Relaxed structures from a DFT study of a vacancy of Ti next to interstitial H in TiO2 (I41/amd)

They can include metastable forms, forms that only their symmetry keeps from distorting, and reference structures, such as a clean host or a free molecule. Many lattices were held, and may come from another functional. Learned potentials proposed many of the starting structures, and made any amorphous part.

A supercell with the defect (1 H, 48 O and 23 Ti atoms, charge -3), relaxed in r2SCAN:
72
Lattice="0 0 -9.5809 7.5551 -7.5551 0 -9.4438 -1.8888 4.7904" pbc="T T T"
Ti 3.756 -4.706 -8.369
Ti 0.019 -1.045 -8.444
O 1.891 -4.758 -7.971
O -1.897 -0.905 -7.969
O 3.783 -4.72 -6.401
O -3.786 -0.916 -6.398
O 0.004 -4.763 -6.33
O -0.011 -0.898 -6.339
Ti 1.881 -8.485 -5.976
Ti -1.881 -4.757 -6.005
Ti 1.835 -4.666 -5.981
Ti -1.876 -0.958 -5.992
O -1.909 -6.615 -5.575
O 1.888 -6.619 -5.563
O 5.647 -6.597 -5.578
O -5.631 -2.829 -5.565
O -1.925 -2.827 -5.626
O 1.916 -2.835 -5.639
O -1.856 -8.464 -3.972
O 1.902 -8.5 -3.986
O -5.689 -4.728 -3.995
O -1.915 -4.722 -4.009
O 1.916 -4.72 -3.994
O -1.949 -0.931 -4.019
Ti -1.882 -6.632 -3.6
Ti 1.873 -6.589 -3.592
Ti 5.67 -6.618 -3.597
Ti -1.784 -2.855 -3.625
Ti -5.649 -2.841 -3.59
O -0.018 -2.821 -3.498
Ti 1.815 -2.824 -3.476
O -3.781 -6.615 -3.186
O 0.007 -6.589 -3.181
O 3.774 -6.598 -3.176
O -3.8 -2.889 -3.158
O -7.549 -2.816 -3.173
O 1.961 -2.812 -1.657
O -1.9 -2.695 -1.654
O -1.895 -6.623 -1.602
O 1.889 -6.612 -1.598
O 5.652 -6.6 -1.605
O -5.672 -2.8 -1.584
Ti -3.785 -6.608 -1.206
Ti 3.767 -6.597 -1.196
Ti -7.601 -2.838 -1.18
Ti -3.829 -2.822 -1.214
H -1.171 -2.189 -1.223
Ti -0.011 -6.558 -1.149
O -0.001 -8.52 -0.759
O -3.761 -4.708 -0.806
O 3.777 -4.722 -0.788
O -3.804 -0.932 -0.779
O -0.018 -4.795 -0.725
O -0.108 -0.919 -0.721
O 0.006 -6.671 0.841
O -3.755 -6.613 0.78
O 3.773 -6.607 0.79
O -7.525 -2.858 0.797
O -3.729 -2.822 0.788
Ti -0.003 -4.646 1.098
O -0.013 -2.834 1.132
Ti -0.009 -8.5 1.199
Ti -3.774 -4.719 1.207
Ti -3.767 -0.938 1.211
O -1.901 -8.554 1.615
O 1.891 -8.527 1.625
O -1.869 -4.768 1.604
O -5.613 -4.725 1.563
O -0.006 -8.531 3.214
O -3.76 -4.731 3.163
Ti -1.9 -8.58 3.639
Ti -5.717 -4.717 3.552

A supercell with the defect (1 H, 48 O and 23 Ti atoms, charge -3), relaxed in HSE06:
72
Lattice="0 0 -9.5809 7.5551 -7.5551 0 -9.4438 -1.8888 4.7904" pbc="T T T"
Ti 3.76 -4.706 -8.369
Ti 0.019 -1.053 -8.434
O 1.896 -4.754 -7.961
O -1.902 -0.91 -7.959
O 3.787 -4.719 -6.411
O -3.787 -0.918 -6.405
O 0.008 -4.76 -6.339
O -0.013 -0.903 -6.348
Ti 1.876 -8.486 -5.974
Ti -1.883 -4.758 -6.001
Ti 1.835 -4.665 -5.982
Ti -1.883 -0.955 -5.992
O -1.907 -6.606 -5.564
O 1.887 -6.624 -5.554
O 5.649 -6.594 -5.571
O -5.633 -2.831 -5.556
O -1.92 -2.821 -5.617
O 1.916 -2.84 -5.632
O 1.894 -8.502 -3.995
O -1.855 -8.45 -3.972
O -5.689 -4.731 -4.007
O -1.91 -4.716 -4.019
O 1.915 -4.724 -4.005
O -1.94 -0.925 -4.029
Ti -1.878 -6.631 -3.594
Ti 1.873 -6.593 -3.593
Ti 5.673 -6.616 -3.596
Ti -1.764 -2.853 -3.633
Ti -5.646 -2.845 -3.594
O -0.015 -2.827 -3.497
Ti 1.824 -2.825 -3.492
O -3.78 -6.609 -3.176
O 0.01 -6.585 -3.168
O 3.774 -6.6 -3.169
O -3.813 -2.885 -3.152
O -7.552 -2.822 -3.162
O 1.986 -2.814 -1.682
O -1.919 -2.684 -1.672
O -1.894 -6.62 -1.609
O 1.892 -6.615 -1.607
O 5.649 -6.596 -1.614
O -5.677 -2.803 -1.591
Ti -3.784 -6.607 -1.206
Ti 3.766 -6.597 -1.197
Ti -7.608 -2.836 -1.181
Ti -3.844 -2.818 -1.217
H -1.199 -2.191 -1.225
Ti -0.008 -6.562 -1.144
O -3.762 -4.705 -0.799
O 3.78 -4.725 -0.78
O -3.81 -0.931 -0.769
O -0.005 -8.527 -0.748
O -0.013 -4.82 -0.702
O -0.116 -0.894 -0.7
O 0.008 -6.685 0.841
O -3.751 -6.612 0.769
O 3.774 -6.607 0.782
O -7.531 -2.863 0.788
O -3.734 -2.82 0.777
Ti -0.001 -4.642 1.112
O -0.01 -2.833 1.119
Ti -0.01 -8.498 1.204
Ti -3.769 -4.716 1.201
Ti -3.768 -0.939 1.211
O -1.904 -8.551 1.628
O 1.89 -8.53 1.637
O -1.865 -4.762 1.613
O -5.599 -4.728 1.564
O -0.007 -8.532 3.208
O -3.752 -4.727 3.152
Ti -5.71 -4.72 3.548
Ti -1.904 -8.575 3.645

A supercell with the defect (1 H, 48 O and 23 Ti atoms, charge -3), relaxed in PBEsol:
72
Lattice="0 0 -9.5809 7.5551 -7.5551 0 -9.4438 -1.8888 4.7904" pbc="T T T"
Ti 3.758 -4.707 -8.368
Ti 0.012 -1.052 -8.432
O 1.893 -4.769 -7.967
O -1.901 -0.907 -7.965
O 3.786 -4.716 -6.402
O -3.789 -0.916 -6.396
O 0.004 -4.769 -6.327
O -0.012 -0.898 -6.344
Ti 1.879 -8.493 -5.974
Ti -1.882 -4.757 -6
Ti 1.836 -4.671 -5.982
Ti -1.88 -0.96 -5.99
O -1.918 -6.62 -5.573
O 1.883 -6.625 -5.563
O 5.645 -6.597 -5.579
O -5.632 -2.834 -5.564
O -1.926 -2.828 -5.625
O 1.917 -2.838 -5.642
O -1.839 -8.47 -3.975
O 1.905 -8.506 -3.986
O -5.688 -4.733 -3.998
O -1.907 -4.725 -4.008
O 1.924 -4.724 -3.998
O -1.946 -0.931 -4.022
Ti -1.88 -6.636 -3.601
Ti 1.872 -6.595 -3.594
Ti 5.667 -6.616 -3.599
Ti -1.779 -2.854 -3.624
Ti -5.646 -2.847 -3.587
O -0.013 -2.829 -3.5
Ti 1.825 -2.828 -3.487
O -3.778 -6.623 -3.187
O 0.009 -6.596 -3.178
O 3.774 -6.605 -3.176
O -3.799 -2.908 -3.163
O -7.55 -2.824 -3.174
O 1.967 -2.81 -1.666
O -1.902 -2.633 -1.666
O -1.892 -6.625 -1.604
O 1.887 -6.609 -1.6
O 5.648 -6.591 -1.608
O -5.67 -2.794 -1.588
Ti -3.782 -6.609 -1.207
Ti 3.765 -6.598 -1.196
Ti -7.596 -2.84 -1.187
Ti -3.817 -2.818 -1.22
H -1.179 -2.059 -1.238
Ti -0.009 -6.566 -1.146
O -0.006 -8.524 -0.757
O -3.748 -4.705 -0.809
O 3.774 -4.722 -0.786
O -3.817 -0.929 -0.775
O -0.024 -4.803 -0.716
O -0.163 -0.926 -0.717
O 0.011 -6.681 0.845
O -3.75 -6.612 0.775
O 3.777 -6.608 0.79
O -7.521 -2.864 0.792
O -3.721 -2.822 0.782
Ti -0.002 -4.658 1.105
O -0.004 -2.839 1.135
Ti -0.013 -8.509 1.202
Ti -3.768 -4.716 1.202
Ti -3.772 -0.939 1.212
O -1.904 -8.56 1.619
O 1.888 -8.536 1.63
O -1.865 -4.772 1.608
O -5.606 -4.729 1.558
O -0.013 -8.546 3.217
O -3.757 -4.73 3.16
Ti -5.713 -4.719 3.549
Ti -1.906 -8.581 3.642

A supercell with the defect (1 H, 48 O and 23 Ti atoms, charge -3), relaxed in RPBE:
72
Lattice="0 0 -9.5809 7.5551 -7.5551 0 -9.4438 -1.8888 4.7904" pbc="T T T"
Ti 0.022 -1.046 -8.451
Ti 3.752 -4.706 -8.367
O 1.885 -4.77 -7.982
O -1.893 -0.9 -7.98
O 3.781 -4.719 -6.391
O -3.785 -0.914 -6.391
O 0 -4.77 -6.315
O -0.009 -0.891 -6.326
Ti 1.882 -8.484 -5.977
Ti -1.883 -4.762 -6.007
Ti 1.828 -4.661 -5.98
Ti -1.873 -0.966 -5.991
O 1.921 -2.832 -5.654
O -1.914 -6.625 -5.589
O 1.889 -6.618 -5.571
O 5.646 -6.599 -5.586
O -5.626 -2.829 -5.573
O -1.93 -2.832 -5.638
O -1.85 -8.478 -3.971
O 1.912 -8.5 -3.974
O -5.697 -4.728 -3.981
O -1.919 -4.729 -3.999
O 1.918 -4.714 -3.981
O -1.966 -0.938 -4.006
Ti -1.886 -6.637 -3.608
Ti 1.872 -6.587 -3.594
Ti 5.668 -6.621 -3.6
Ti -1.787 -2.86 -3.616
Ti -5.645 -2.837 -3.583
O -0.02 -2.818 -3.505
Ti 1.815 -2.822 -3.456
O -3.782 -6.625 -3.198
O 0.005 -6.59 -3.194
O 3.773 -6.593 -3.185
O -3.792 -2.904 -3.163
O -7.546 -2.809 -3.184
O -1.894 -6.624 -1.595
O 1.886 -6.61 -1.588
O 5.653 -6.6 -1.595
O -5.665 -2.793 -1.572
O 1.931 -2.805 -1.629
O -1.874 -2.701 -1.634
Ti -3.787 -6.61 -1.206
Ti 3.767 -6.597 -1.196
Ti -0.014 -6.547 -1.154
Ti -7.596 -2.838 -1.18
Ti -3.812 -2.825 -1.212
H -1.158 -2.135 -1.228
O 0.003 -8.512 -0.77
O -0.017 -4.766 -0.753
O -3.754 -4.709 -0.814
O 3.772 -4.719 -0.797
O -3.796 -0.933 -0.791
O -0.113 -0.951 -0.743
O -0.003 -6.659 0.844
O -3.758 -6.613 0.792
O 3.772 -6.607 0.798
O -7.518 -2.856 0.807
O -3.727 -2.825 0.801
Ti -0.004 -4.648 1.078
O -0.008 -2.835 1.149
Ti -0.008 -8.499 1.19
Ti -3.777 -4.72 1.215
Ti -3.764 -0.938 1.212
O -1.901 -8.565 1.602
O 1.89 -8.522 1.614
O -1.872 -4.77 1.592
O -5.627 -4.723 1.561
O -0.007 -8.537 3.224
O -3.767 -4.736 3.175
Ti -1.899 -8.595 3.634
Ti -5.73 -4.714 3.558
